Relaxed point defects in SbCu3S4 (Pmn21)

Each is one defect in a periodic cell, named by the atoms that it adds and removes. Nearby atoms may have rearranged, and its site needn't be the most stable one. Unless it was free, the lattice is the bulk crystal's, which may come from another functional.

One S vacancy (Cu24S31Sb8, charge +2), relaxed in r2SCAN:
63
Lattice="7.5512 6.5437 -6.2658 7.5512 -6.5437 -6.2658 -7.5512 6.5437 -6.2658" pbc="T T T"
S 7.55 5.326 -16.363
Cu 5.655 4.345 -15.576
Cu 9.447 4.349 -15.577
Sb 3.77 7.609 -15.636
S 7.551 1.166 -13.378
S 1.982 10.83 -13.377
S 1.973 4.292 -13.328
S 5.692 4.315 -13.306
S 9.413 4.313 -13.306
S 3.798 1.123 -13.183
S 11.306 1.122 -13.183
S 3.766 7.556 -13.192
Sb 7.553 5.809 -12.628
Cu 1.87 2.133 -12.528
Cu 5.704 2.18 -12.498
Cu 9.399 2.178 -12.499
Cu 3.835 5.356 -12.485
Sb 0 5.467 -12.524
Cu 1.94 8.711 -12.489
S 3.756 -1.183 -10.229
S 11.347 -1.184 -10.228
S -1.819 2.25 -10.225
S 5.746 2.209 -10.229
S 9.356 2.211 -10.231
S 1.819 2.25 -10.226
S 3.8 5.346 -10.222
S 7.55 5.398 -10.189
S -1.822 8.766 -10.212
S 1.821 8.768 -10.212
S -0.001 5.45 -10.099
S 7.549 -1.132 -10.04
Cu 0.002 0.992 -9.962
Cu 7.553 1.049 -9.377
Sb 3.781 1.066 -9.37
Cu 5.69 4.333 -9.41
Cu 9.41 4.335 -9.411
Cu -1.883 4.403 -9.412
Cu 1.881 4.404 -9.412
Cu 0 7.622 -9.391
Sb 3.762 7.604 -9.35
Cu 5.651 -2.145 -9.334
Cu 9.447 -2.138 -9.33
Sb -3.763 7.604 -9.349
S 7.551 -5.4 -7.168
S 5.58 -2.252 -7.064
S 7.551 1.184 -7.081
S -1.952 4.334 -7.128
S 1.954 4.335 -7.129
S 5.571 4.286 -7.111
S 3.783 1.013 -6.926
Cu 5.681 -4.41 -6.261
Sb 7.552 5.415 -6.299
Cu -3.777 5.484 -6.264
Cu 3.778 5.484 -6.263
Cu 3.719 -1.188 -6.219
Cu 5.611 2.166 -6.223
Sb 0.001 5.46 -6.217
Cu -2.386 2.461 -6.055
Cu 2.386 2.464 -6.054
S 3.75 -1.197 -3.956
S -1.832 2.25 -3.921
S 1.833 2.254 -3.92
Cu 0.001 1.034 -3.234

One S vacancy (Cu24S31Sb8, charge -2), loosely relaxed in r2SCAN:
63
Lattice="7.5512 6.5437 -6.2658 7.5512 -6.5437 -6.2658 -7.5512 6.5437 -6.2658" pbc="T T T"
S 7.558 5.382 -16.357
Sb 3.907 7.817 -15.709
Cu 5.656 4.336 -15.642
Cu 9.457 4.339 -15.635
S 5.614 4.234 -13.358
S 9.49 4.237 -13.354
S 1.824 4.368 -13.4
S 2.103 10.866 -13.368
S 7.548 1.135 -13.33
S 3.711 7.541 -13.266
S 3.706 1.228 -12.984
S 11.391 1.234 -12.998
Cu 3.743 5.345 -12.671
Cu 1.872 8.734 -12.598
Cu 1.761 2.23 -12.539
Sb 7.55 5.457 -12.512
Cu 5.678 2.109 -12.403
Cu 9.418 2.108 -12.406
Sb 0.002 5.517 -12.185
S -1.127 2.567 -10.387
S 1.117 2.575 -10.39
S 3.785 5.302 -10.382
S -1.86 8.753 -10.288
S 1.88 8.756 -10.285
S 7.554 -1.157 -10.172
S 3.797 -1.11 -10.125
S 11.315 -1.107 -10.128
S 5.841 2.174 -10.132
S 9.261 2.17 -10.136
S 7.55 5.406 -10.058
Cu 5.699 -2.151 -9.403
Cu 9.412 -2.148 -9.404
Cu 7.55 0.928 -9.354
Sb 3.65 1.271 -9.441
Cu 5.626 4.362 -9.389
Cu 9.473 4.355 -9.392
Cu 0.003 0.888 -9.269
Cu -2.265 4.127 -9.295
Cu 2.254 4.132 -9.293
Sb -3.798 7.567 -9.286
Sb 3.811 7.562 -9.29
Cu 0.011 8.211 -9.226
S 7.552 -5.423 -7.217
S 5.729 -2.177 -7.134
S 7.557 1.122 -7.105
S 0.004 1.236 -7.072
S -2.229 4.294 -7.082
S 2.228 4.294 -7.08
S 5.442 4.319 -7.102
S 3.852 0.997 -6.999
Cu 3.812 -1.2 -6.405
Sb -0.001 5.28 -6.41
Cu 5.79 -4.315 -6.275
Cu -1.991 2.149 -6.284
Cu 2.001 2.145 -6.282
Cu 5.695 2.188 -6.329
Sb 7.548 5.378 -6.337
Cu -3.83 5.625 -6.111
Cu 3.834 5.633 -6.114
S 3.76 -1.235 -4.115
S -1.843 2.239 -3.994
S 1.852 2.236 -3.992
Cu 0.001 1.058 -3.232

One Cu vacancy (Cu23S32Sb8, charge -1), relaxed in r2SCAN:
63
Lattice="7.5512 6.5437 -6.2658 7.5512 -6.5437 -6.2658 -7.5512 6.5437 -6.2658" pbc="T T T"
S 7.552 5.478 -16.366
Cu 5.718 4.376 -15.639
Cu 9.387 4.377 -15.641
S 7.554 1.167 -13.379
S 1.964 4.304 -13.359
S 5.594 4.317 -13.363
S 9.509 4.319 -13.363
S 1.963 10.863 -13.362
S 3.787 1.1 -13.224
S 11.318 1.1 -13.224
S 3.776 7.663 -13.246
Cu 1.931 2.179 -12.478
Cu 5.659 2.191 -12.505
Cu 9.448 2.194 -12.504
Sb 0.001 5.444 -12.503
Cu 3.775 5.492 -12.525
Sb 7.551 5.498 -12.521
Cu 1.906 8.732 -12.508
Sb 0.001 11.998 -12.47
S 3.78 -1.161 -10.218
S 11.327 -1.161 -10.219
S -1.839 2.213 -10.22
S 1.844 2.211 -10.22
S 5.763 2.238 -10.224
S 9.346 2.238 -10.224
S 3.783 5.381 -10.238
S -1.814 8.791 -10.233
S 1.818 8.792 -10.231
S 7.553 -1.098 -10.093
S 0.003 5.417 -10.078
S 7.556 5.451 -10.087
Cu 5.692 -2.183 -9.364
Cu 9.414 -2.182 -9.364
Sb 3.769 1.112 -9.411
Cu 7.554 1.067 -9.365
Sb 11.34 1.112 -9.41
Cu -1.885 4.321 -9.381
Cu 1.89 4.319 -9.385
Cu 5.694 4.366 -9.367
Cu 9.421 4.367 -9.37
Sb -3.772 7.634 -9.387
Cu 0.001 7.601 -9.398
Sb 3.776 7.633 -9.388
S 7.552 -5.38 -7.076
S 5.589 -2.239 -7.094
S 0.001 1.132 -7.136
S 7.556 1.161 -7.087
S -1.962 4.29 -7.098
S 1.966 4.291 -7.1
S 5.592 4.315 -7.094
S 3.774 1.121 -6.98
Cu 3.779 -1.05 -6.262
Cu -1.862 2.138 -6.255
Cu 1.86 2.143 -6.253
Sb 0.002 5.449 -6.261
Cu 5.622 -4.363 -6.213
Cu 5.649 2.178 -6.247
Cu -3.762 5.469 -6.233
Cu 3.766 5.47 -6.235
S 3.777 -1.161 -3.974
S -1.812 2.231 -3.968
S 1.817 2.233 -3.967
Cu 0.004 1.071 -3.086

One Sb vacancy (Cu24S32Sb7, charge -3), loosely relaxed in r2SCAN:
63
Lattice="7.5512 6.5437 -6.2658 7.5512 -6.5437 -6.2658 -7.5512 6.5437 -6.2658" pbc="T T T"
S 7.556 5.446 -16.143
Sb 3.83 7.672 -15.659
Cu 5.647 4.344 -15.608
Cu 9.466 4.347 -15.602
S 1.861 4.358 -13.433
S 1.996 10.815 -13.423
S 7.554 1.416 -13.321
S 5.443 4.321 -13.337
S 9.675 4.319 -13.332
S 3.728 7.588 -13.193
S 3.728 1.092 -13.091
S 11.389 1.095 -13.084
Cu 1.864 2.31 -12.626
Cu 3.61 5.378 -12.589
Sb 7.557 5.388 -12.6
Cu 1.763 8.677 -12.644
Cu 5.599 2.182 -12.487
Cu 9.509 2.177 -12.487
Sb 0.005 11.967 -12.457
S 7.548 -1.095 -10.351
S -1.729 2.304 -10.284
S 1.744 2.304 -10.283
S 3.786 5.379 -10.29
S -1.822 8.796 -10.309
S 1.822 8.807 -10.312
S 3.791 -1.166 -10.203
S 11.315 -1.174 -10.201
S 5.793 2.181 -10.21
S 9.32 2.182 -10.206
S 7.554 5.43 -10.148
Cu 5.77 -2.128 -9.389
Cu 9.327 -2.125 -9.394
Cu 0.006 1.118 -9.369
Sb 3.732 1.133 -9.39
Cu -1.938 4.348 -9.354
Cu 5.658 4.327 -9.429
Cu 9.459 4.337 -9.44
Cu 1.956 4.36 -9.355
S 0.006 5.493 -9.356
Sb -3.766 7.641 -9.353
Sb 3.761 7.637 -9.351
Cu 0.009 7.739 -9.392
Cu 7.55 0.937 -9.304
S 5.693 -2.183 -7.163
S 5.561 4.27 -7.154
S 7.56 -5.357 -7.14
S 7.552 0.997 -7.086
S -0.006 1.182 -7.06
S -2.146 4.227 -7.036
S 2.153 4.24 -7.037
S 3.814 1.057 -6.922
Sb 0 5.466 -6.712
Cu 5.702 -4.234 -6.36
Cu 5.787 2.133 -6.381
Cu 3.954 -1.147 -6.318
Cu 1.925 2.126 -6.252
Cu -1.942 2.11 -6.238
Cu -3.843 5.48 -6.204
Cu 3.855 5.484 -6.201
S 3.787 -1.162 -4.021
S -1.809 2.232 -3.963
S 1.806 2.239 -3.972
Cu 0.003 1.046 -3.145

One Sb vacancy (Cu24S32Sb7, charge -1), relaxed in r2SCAN:
63
Lattice="7.5512 6.5437 -6.2658 7.5512 -6.5437 -6.2658 -7.5512 6.5437 -6.2658" pbc="T T T"
S 7.555 5.435 -16.346
Cu 5.664 4.342 -15.635
Cu 9.443 4.342 -15.635
Sb 3.82 7.64 -15.637
S 5.489 4.331 -13.358
S 9.628 4.332 -13.358
S 1.859 4.382 -13.421
S 1.947 10.822 -13.361
S 7.554 1.396 -13.287
S 3.735 1.083 -13.166
S 11.372 1.084 -13.17
S 3.738 7.633 -13.188
Cu 1.887 2.336 -12.634
Cu 3.626 5.41 -12.611
Cu 1.758 8.653 -12.633
Cu 5.592 2.185 -12.484
Cu 9.514 2.187 -12.483
Sb 7.558 5.39 -12.545
Sb 0.003 12.016 -12.528
S 7.553 -1.099 -10.361
S -1.799 2.279 -10.284
S 1.811 2.28 -10.285
S 3.777 5.39 -10.269
S -1.815 8.766 -10.286
S 1.823 8.768 -10.286
S 3.789 -1.167 -10.214
S 11.317 -1.168 -10.214
S 5.736 2.195 -10.196
S 9.377 2.201 -10.195
S 7.552 5.421 -10.101
Cu 5.78 -2.116 -9.369
Cu 9.325 -2.122 -9.378
Cu 0.011 1.106 -9.418
Sb 3.74 1.096 -9.371
Cu 1.956 4.349 -9.353
Cu 5.642 4.349 -9.389
Cu 9.468 4.362 -9.391
Sb -3.778 7.644 -9.371
Sb 3.783 7.642 -9.374
Cu 0.006 7.71 -9.365
Cu 7.558 0.946 -9.312
Cu -1.946 4.343 -9.35
S 0.004 5.456 -9.329
S 7.553 -5.334 -7.097
S 5.701 -2.159 -7.149
S 7.552 0.987 -7.093
S 0 1.139 -7.102
S 5.609 4.278 -7.094
S -2.115 4.226 -7.024
S 2.12 4.227 -7.025
S 3.815 1.092 -6.922
Sb 0.002 5.48 -6.691
Cu 5.667 -4.207 -6.367
Cu 5.795 2.111 -6.367
Cu 3.936 -1.124 -6.34
Cu -1.906 2.108 -6.24
Cu 1.905 2.109 -6.243
Cu -3.831 5.458 -6.215
Cu 3.834 5.459 -6.215
S 3.786 -1.151 -3.999
S -1.799 2.243 -3.957
S 1.801 2.24 -3.96
Cu 0.002 1.052 -3.116

One Sb vacancy (Cu24S32Sb7, charge -2, atomic moments summing to 0.7 μB), loosely relaxed in r2SCAN:
63
Lattice="7.5512 6.5437 -6.2658 7.5512 -6.5437 -6.2658 -7.5512 6.5437 -6.2658" pbc="T T T"
S 7.556 5.458 -16.25
Cu 5.663 4.342 -15.621
Cu 9.446 4.342 -15.619
Sb 3.821 7.65 -15.64
S 1.869 4.371 -13.431
S 1.987 10.818 -13.397
S 7.556 1.398 -13.304
S 5.469 4.324 -13.347
S 9.646 4.326 -13.346
S 3.742 7.606 -13.189
S 3.725 1.084 -13.138
S 11.382 1.083 -13.139
Cu 1.869 2.324 -12.64
Cu 3.622 5.396 -12.587
Sb 7.557 5.38 -12.559
Cu 1.769 8.667 -12.643
Cu 5.594 2.178 -12.49
Cu 9.515 2.181 -12.489
Sb 0.002 11.981 -12.493
S 7.552 -1.082 -10.357
S -1.783 2.285 -10.29
S 1.795 2.29 -10.288
S 3.783 5.391 -10.265
S -1.823 8.782 -10.304
S 1.83 8.785 -10.304
S 3.789 -1.166 -10.207
S 11.319 -1.169 -10.21
S 5.754 2.192 -10.207
S 9.362 2.197 -10.204
S 7.552 5.435 -10.118
Cu 5.777 -2.117 -9.385
Cu 9.327 -2.119 -9.391
Cu 0.006 1.135 -9.391
Sb 3.74 1.108 -9.372
Cu 5.658 4.338 -9.411
Cu 9.459 4.353 -9.42
Sb -3.766 7.647 -9.362
Sb 3.771 7.643 -9.36
Cu 0.007 7.728 -9.386
Cu 7.554 0.948 -9.311
Cu -1.941 4.333 -9.345
Cu 1.958 4.351 -9.346
S 0.004 5.475 -9.348
S 5.685 -2.172 -7.158
S 7.555 -5.344 -7.121
S 7.554 1.008 -7.097
S -0.004 1.142 -7.081
S 5.568 4.268 -7.127
S -2.133 4.225 -7.022
S 2.134 4.23 -7.022
S 3.804 1.07 -6.921
Sb 0 5.466 -6.701
Cu 5.685 -4.222 -6.374
Cu 5.785 2.12 -6.377
Cu 3.938 -1.134 -6.318
Cu -1.917 2.105 -6.233
Cu 1.906 2.112 -6.245
Cu -3.833 5.471 -6.205
Cu 3.839 5.468 -6.207
S 3.791 -1.152 -3.997
S -1.81 2.235 -3.955
S 1.814 2.237 -3.962
Cu 0.005 1.061 -3.129

One Sb vacancy (Cu24S32Sb7, charge -4, atomic moments summing to 0.9 μB), relaxed in r2SCAN:
63
Lattice="7.5512 6.5437 -6.2658 7.5512 -6.5437 -6.2658 -7.5512 6.5437 -6.2658" pbc="T T T"
S 7.555 5.365 -16.277
Cu 5.629 4.286 -15.624
Cu 9.476 4.267 -15.621
S 1.845 4.33 -13.463
S 5.447 4.282 -13.359
S 9.661 4.275 -13.358
S 1.978 10.838 -13.412
S 3.65 7.581 -13.344
S 7.544 1.468 -13.226
Cu 3.595 5.402 -12.699
Cu 1.727 8.637 -12.694
Cu 1.761 2.324 -12.624
Sb 7.554 5.341 -12.581
Sb 0.014 11.989 -12.538
S 3.63 1.145 -12.411
S 11.485 1.147 -12.44
Cu 9.493 2.209 -12.357
Cu 5.619 2.229 -12.343
S -1.064 2.646 -10.456
S 1.068 2.644 -10.461
S 3.759 5.347 -10.371
S -1.846 8.767 -10.363
S 1.849 8.754 -10.377
S 7.549 -1.131 -10.313
S 3.828 -1.245 -10.098
S 11.27 -1.231 -10.09
S 7.556 5.396 -10.134
S 5.845 2.177 -10.031
S 9.255 2.171 -10.041
Sb 3.628 1.191 -9.612
Sb 11.473 1.197 -9.605
Cu 5.782 -2.244 -9.405
Cu 9.316 -2.238 -9.408
Cu 5.616 4.371 -9.442
Cu 9.5 4.367 -9.449
Cu -1.893 4.46 -9.433
Cu 1.901 4.456 -9.437
Cu 0.002 0.925 -9.297
Cu 0.006 7.932 -9.293
Cu 7.549 0.885 -9.209
S 0.008 5.691 -9.238
Sb -3.735 7.595 -9.231
Sb 3.741 7.586 -9.24
S 7.557 -5.426 -7.306
S 5.717 -2.215 -7.199
S 3.909 1.037 -7.075
S 0 1.159 -7.086
S -2.152 4.254 -7.098
S 2.168 4.253 -7.103
S 5.591 4.308 -7.139
S 7.54 0.853 -7.015
Sb 0.007 5.496 -6.671
Cu 5.803 -4.222 -6.357
Cu 3.964 -1.144 -6.441
Cu -2.021 2.11 -6.379
Cu 2.025 2.106 -6.384
Cu 5.812 2.107 -6.423
Cu -3.838 5.433 -6.118
Cu 3.839 5.434 -6.109
S 3.805 -1.181 -4.106
S -1.865 2.154 -4.08
S 1.883 2.157 -4.085
Cu 0.015 1.065 -3.31

One interstitial S atom (Cu24S33Sb8, charge -2), relaxed in r2SCAN:
65
Lattice="7.5512 6.5437 -6.2658 7.5512 -6.5437 -6.2658 -7.5512 6.5437 -6.2658" pbc="T T T"
Cu 9.59 4.341 -15.588
Cu 5.577 4.245 -15.526
S 7.549 5.336 -15.465
S 1.929 4.369 -13.596
S 1.871 10.926 -13.405
S 9.738 4.224 -13.261
S 11.302 1.029 -13.187
S 3.686 1.065 -13.171
S 7.517 1.345 -13.226
S 5.39 4.225 -13.248
S 3.749 7.659 -13.167
Sb 7.576 5.378 -12.888
Cu 1.722 2.264 -12.81
Cu 1.853 8.781 -12.559
Cu 9.488 2.136 -12.452
Cu 3.641 5.485 -12.542
Cu 5.52 2.115 -12.429
Sb -0.132 12.007 -12.402
Sb 0.06 5.46 -12.346
S 1.442 0.959 -10.946
S 0.947 2.959 -10.597
S 7.588 -1.164 -10.364
S 7.58 5.393 -10.369
S -1.702 8.838 -10.354
S 11.405 -1.228 -10.299
S -1.944 2.199 -10.256
S 3.769 5.364 -10.258
S 1.803 8.808 -10.251
S 5.842 2.116 -10.191
S 9.359 2.237 -10.208
S 3.857 -1.054 -10.076
Cu 9.432 -2.206 -9.598
Cu 5.744 4.31 -9.598
Cu 5.743 -2.162 -9.461
Cu 7.643 0.918 -9.502
Sb 11.258 1.022 -9.359
Cu 9.386 4.385 -9.429
Sb 3.772 7.634 -9.378
Sb -3.678 7.654 -9.378
Cu -0.074 1.068 -9.286
Sb 3.707 1.337 -9.269
Cu -1.982 4.295 -9.286
Cu 1.987 4.364 -9.256
Cu -0.018 7.769 -9.267
S -0.043 5.504 -9.225
S 5.61 4.263 -7.31
S 5.725 -2.255 -7.172
S 7.631 1.095 -7.233
S 0.065 1.296 -7.009
S 2.124 4.195 -7.013
S -2.187 4.282 -6.976
S 3.97 0.967 -6.827
Sb -0.027 5.437 -6.633
Cu 5.825 2.194 -6.372
Cu 5.645 -4.391 -6.332
Cu -1.897 2.145 -6.265
Cu 3.912 5.394 -6.288
Cu 3.957 -1.198 -6.201
Cu 2.081 2.075 -6.231
Cu -3.911 5.455 -6.068
S 1.844 2.141 -3.978
S -1.829 2.233 -4.008
S 3.783 -1.177 -3.933
Cu -0.04 0.956 -3.346
S -0.171 1.065 -1.123

One interstitial Cu atom (Cu25S32Sb8, charge +1), loosely relaxed in r2SCAN:
65
Lattice="7.5512 6.5437 -6.2658 7.5512 -6.5437 -6.2658 -7.5512 6.5437 -6.2658" pbc="T T T"
S 7.578 5.441 -16.356
Cu 5.676 4.421 -15.661
Cu 9.48 4.386 -15.686
Sb 3.777 7.628 -15.66
S 3.777 1.093 -13.508
S 7.578 1.145 -13.362
S 1.934 4.336 -13.383
S 5.623 4.333 -13.383
S 9.526 4.316 -13.39
S 1.931 10.835 -13.347
S 11.327 1.113 -13.231
S 3.777 7.623 -13.233
Cu 1.933 2.13 -12.647
Cu 5.621 2.128 -12.646
Cu 9.457 2.19 -12.517
Cu 3.783 5.417 -12.512
Sb 7.577 5.471 -12.513
Cu 1.89 8.681 -12.527
Cu 3.776 3.087 -11.103
S 3.777 -1.164 -10.372
S 11.328 -1.169 -10.26
S 1.837 2.157 -10.312
S 5.717 2.153 -10.312
S -1.802 2.215 -10.242
S 9.357 2.218 -10.238
S 3.78 5.354 -10.219
S 1.825 8.776 -10.243
S 7.524 -1.102 -10.088
S 0.018 5.426 -10.073
S 7.538 5.425 -10.073
S -1.647 8.84 -10.125
Cu 5.622 -2.16 -9.422
Cu 9.426 -2.122 -9.396
Cu -0.03 1.036 -9.394
Cu 7.584 1.037 -9.394
Cu 1.878 4.299 -9.404
Cu 5.679 4.295 -9.404
Sb 3.777 7.652 -9.394
Cu -1.818 4.336 -9.342
Cu 9.379 4.344 -9.343
Cu 0.072 7.57 -9.348
Sb 3.775 0.948 -9.13
S 7.527 -5.396 -7.096
S 5.578 -2.226 -7.127
S 0.038 1.178 -7.127
S 7.52 1.178 -7.127
S -1.924 4.29 -7.082
S 1.985 4.277 -7.117
S 5.572 4.278 -7.115
Cu -3.772 5.515 -6.39
Cu 5.646 -4.354 -6.256
Cu -1.885 2.133 -6.264
Sb 0.032 5.437 -6.251
Sb 7.525 5.439 -6.252
Cu 3.777 5.478 -6.282
Cu 3.777 -1.156 -6.172
Sb 7.529 -1.073 -6.246
Cu 1.836 2.231 -6.161
Cu 5.723 2.229 -6.163
S 3.779 1.102 -6.112
S -1.821 2.231 -3.979
S 3.781 -1.356 -3.855
S 1.652 2.296 -3.86
Sb 3.779 1.078 -3.511
Cu -0.068 1.025 -3.083

One interstitial Sb atom (Cu24S32Sb9, charge +5), loosely relaxed in r2SCAN:
65
Lattice="7.5512 6.5437 -6.2658 7.5512 -6.5437 -6.2658 -7.5512 6.5437 -6.2658" pbc="T T T"
S 7.522 5.423 -16.338
Cu 5.623 4.352 -15.721
Sb 3.777 7.645 -15.656
Cu 9.404 4.4 -15.638
S 7.654 1.149 -13.398
S 1.866 4.324 -13.418
S 5.678 4.333 -13.414
S 9.525 4.316 -13.364
S 1.948 10.861 -13.352
S 3.779 1.007 -13.268
S 3.776 7.811 -13.226
S 11.328 1.186 -13.13
Cu 3.742 5.667 -12.693
Cu 1.762 2.025 -12.542
Cu 5.795 2.028 -12.547
Cu 9.454 2.22 -12.46
Sb 7.623 5.514 -12.481
Cu 1.852 8.737 -12.482
Sb -0.019 11.992 -12.512
Sb 3.781 3.354 -11.567
S 3.784 -1.293 -10.27
S 11.331 -1.16 -10.274
S -1.824 2.272 -10.198
S 9.378 2.273 -10.197
S 3.774 5.535 -10.184
S -1.793 8.759 -10.217
S 1.773 8.821 -10.224
S 7.583 -1.129 -10.075
S 1.747 2.087 -10.135
S 5.808 2.084 -10.132
S 0.026 5.404 -10.052
S 7.525 5.402 -10.054
Cu 9.487 -2.187 -9.457
Cu 5.709 -2.16 -9.366
Cu 1.898 4.319 -9.379
Cu 5.651 4.319 -9.379
Cu -1.867 4.404 -9.355
Cu 9.419 4.409 -9.357
Cu 0.017 7.588 -9.418
Sb 3.777 0.882 -9.268
Cu -0.155 1.01 -9.34
Cu 7.714 1.001 -9.345
Sb 3.773 7.828 -9.282
S 7.453 -5.393 -7.132
S 5.581 -2.228 -7.093
S 0.01 1.214 -7.099
S 7.547 1.214 -7.101
S -1.944 4.315 -7.086
S 1.991 4.308 -7.091
S 5.566 4.311 -7.091
S 3.78 1.105 -6.853
Cu 3.776 -1.093 -6.267
Cu -3.773 5.397 -6.262
Cu 3.778 5.512 -6.297
Cu 5.652 -4.326 -6.195
Sb 7.481 -1.028 -6.214
Cu -1.848 2.19 -6.216
Cu 1.909 2.182 -6.223
Cu 5.652 2.185 -6.225
Sb 0.024 5.445 -6.248
S 3.777 -1.22 -3.97
S -1.773 2.267 -3.957
S 1.796 2.217 -3.949
Cu -0.012 1.043 -3.152
Sb 3.777 1.044 -3.191

One interstitial Sb atom (Cu24S32Sb9, charge +3), loosely relaxed in r2SCAN:
65
Lattice="7.5512 6.5437 -6.2658 7.5512 -6.5437 -6.2658 -7.5512 6.5437 -6.2658" pbc="T T T"
Sb 3.733 7.629 -15.591
Cu 5.667 4.371 -15.528
Cu 9.614 4.36 -15.52
S 7.638 5.48 -15.434
S 2.067 4.572 -13.55
S 1.861 10.796 -13.447
S 7.571 1.187 -13.321
S 11.342 1.026 -13.163
S 3.829 1.094 -13.215
S 9.709 4.172 -13.223
S 5.525 4.254 -13.235
S 3.843 7.694 -13.155
Sb 7.628 5.463 -12.822
Cu 9.481 2.073 -12.453
Cu 2.418 2.673 -12.49
Cu 3.814 5.537 -12.473
Cu 1.916 8.705 -12.53
Cu 5.681 2.123 -12.435
Sb 0.058 5.392 -12.396
Sb 1.506 0.538 -11.372
S 1.037 2.903 -10.693
S 11.445 -1.169 -10.27
S 7.552 5.386 -10.301
S -1.792 8.894 -10.266
S 5.805 2.089 -10.183
S 9.306 2.183 -10.189
S -1.918 2.267 -10.198
S 3.712 5.382 -10.223
S 1.851 8.85 -10.232
S 3.976 -1.29 -10.111
S 7.622 -1.137 -10.065
S -0.125 5.688 -9.955
Cu 5.678 4.312 -9.678
Cu 9.547 -2.195 -9.564
Cu 9.376 4.356 -9.469
Sb -3.725 7.653 -9.413
Cu 5.838 -2.276 -9.295
Sb 3.767 1.047 -9.302
Cu 7.577 0.997 -9.301
Cu -0.046 1.204 -9.309
Cu -1.886 4.414 -9.316
Cu 1.774 4.552 -9.33
Sb 3.771 7.634 -9.346
Cu 0.016 7.824 -9.345
S 5.358 4.105 -7.404
S 1.948 4.298 -7.094
S 5.701 -2.349 -7.037
S 7.568 1.103 -7.032
S 0.051 1.37 -6.993
S -2.033 4.358 -7.038
S 3.849 0.934 -6.855
Cu 5.675 2.125 -6.274
Cu 3.811 5.39 -6.298
Cu 5.701 -4.496 -6.245
Cu 3.918 -1.22 -6.175
Cu -1.86 2.248 -6.188
Cu 2.034 2.16 -6.25
Cu -3.928 5.39 -6.155
Sb -0.024 5.451 -6.234
Sb 7.224 4.911 -6.122
S 3.761 -1.178 -3.902
S -1.768 2.155 -3.909
S 1.817 2.176 -3.938
Cu 0.024 0.929 -3.147
S -0.174 0.748 -0.841

S in place of one Cu atom (Cu23S33Sb8, charge +3), relaxed in r2SCAN:
64
Lattice="7.5512 6.5437 -6.2658 7.5512 -6.5437 -6.2658 -7.5512 6.5437 -6.2658" pbc="T T T"
S 7.547 5.313 -16.397
Cu 5.679 4.299 -15.652
Cu 9.397 4.279 -15.633
S 7.553 1.165 -13.395
S 1.964 4.33 -13.375
S 5.574 4.26 -13.377
S 9.518 4.264 -13.364
S 1.965 10.809 -13.371
S 3.769 1.083 -13.223
S 11.34 1.089 -13.222
S 3.805 7.641 -13.228
Cu 1.877 2.177 -12.594
Cu 5.66 2.132 -12.535
Cu 9.444 2.132 -12.535
Sb -0.006 5.444 -12.52
Sb 7.542 5.392 -12.477
Cu 3.795 5.478 -12.536
Cu 1.91 8.674 -12.53
Sb -0.002 11.933 -12.507
S -2.078 2.37 -10.378
S 2.085 2.366 -10.377
S 5.795 2.2 -10.254
S 9.313 2.201 -10.251
S 3.823 5.365 -10.253
S 3.739 -1.204 -10.221
S 11.337 -1.2 -10.227
S -1.818 8.736 -10.245
S 1.819 8.73 -10.246
S 7.547 -1.131 -10.078
S 0.004 5.407 -10.094
S 7.552 5.363 -10.042
Cu 5.656 -2.165 -9.39
Cu 9.427 -2.182 -9.383
Cu 7.554 1.024 -9.386
Sb 3.838 1.063 -9.408
Sb 11.269 1.067 -9.408
Cu 5.669 4.31 -9.395
Cu 9.436 4.312 -9.395
Cu -1.904 4.402 -9.402
Cu 1.913 4.396 -9.403
Sb -3.775 7.602 -9.386
Cu -0.002 7.583 -9.408
Sb 3.781 7.603 -9.387
S 0 1.536 -8.807
S 7.558 -5.404 -7.119
S 5.579 -2.217 -7.115
S 7.551 1.157 -7.099
S 5.578 4.268 -7.106
S -1.998 4.387 -7.131
S 1.991 4.387 -7.132
S 3.746 1.098 -6.961
S 0.001 1.455 -6.879
Cu 5.691 -4.37 -6.328
Cu 3.76 -1.066 -6.27
Cu 5.641 2.132 -6.265
Cu -2.027 2.337 -6.178
Cu 2.027 2.338 -6.176
Cu -3.832 5.465 -6.227
Sb -0.003 5.471 -6.247
Cu 3.821 5.472 -6.235
S 3.733 -1.179 -3.987
S -1.801 2.238 -3.939
S 1.802 2.23 -3.938
Cu -0.002 1.026 -3.142

S in place of one Cu atom (Cu23S33Sb8, charge +1), loosely relaxed in r2SCAN:
64
Lattice="7.5512 6.5437 -6.2658 7.5512 -6.5437 -6.2658 -7.5512 6.5437 -6.2658" pbc="T T T"
S 7.574 5.458 -16.371
Cu 9.462 4.399 -15.681
Cu 5.729 4.362 -15.615
S 2.121 4.598 -13.584
S 7.545 1.156 -13.383
S 9.578 4.258 -13.398
S 2.027 10.828 -13.386
S 3.786 1.072 -13.259
S 5.653 4.281 -13.343
S 11.273 1.05 -13.225
S 3.834 7.702 -13.205
Cu 5.654 2.124 -12.534
Cu 9.429 2.134 -12.538
Sb 0.109 5.41 -12.54
Sb 7.628 5.394 -12.511
Cu 3.887 5.513 -12.522
Cu 1.909 8.697 -12.547
S 1.356 2.478 -11.838
S 5.772 2.206 -10.252
S 9.313 2.254 -10.261
S 1.792 8.811 -10.272
S 3.825 -1.187 -10.239
S 11.412 -1.158 -10.247
S -1.925 2.231 -10.245
S 3.806 5.38 -10.242
S -1.837 8.813 -10.238
S 7.563 -1.084 -10.115
S 7.556 5.417 -10.089
S -0.057 5.532 -10.097
S 1.495 2.412 -9.901
Cu 9.498 -2.172 -9.504
Cu 5.723 -2.183 -9.366
Sb 3.801 1.077 -9.364
Cu 7.57 1.074 -9.364
Sb 11.244 1.094 -9.361
Cu -1.873 4.343 -9.395
Cu 5.668 4.308 -9.398
Cu 9.452 4.364 -9.393
Sb -3.767 7.627 -9.366
Cu 0 7.688 -9.396
Sb 3.732 7.651 -9.39
Cu -0.219 1.003 -9.272
Cu 1.849 4.613 -9.307
S 5.657 -2.258 -7.096
S 0.022 1.135 -7.061
S 7.565 1.138 -7.096
S 5.617 4.238 -7.105
S -1.923 4.287 -7.119
S 2.035 4.295 -7.081
S 3.842 1.012 -6.934
Cu 3.801 -1.161 -6.255
Cu 1.973 2.138 -6.285
Cu 5.673 2.131 -6.262
Sb 0.027 5.437 -6.27
Sb 7.583 5.388 -6.292
Cu 5.528 -4.359 -6.248
Cu -1.836 2.192 -6.224
Cu 3.845 5.432 -6.236
Cu -3.71 5.464 -6.234
S 3.782 -1.158 -3.974
S 1.812 2.226 -4.012
S -1.847 2.253 -3.967
Cu 0.02 1.067 -3.187
S -0.303 0.996 -0.996
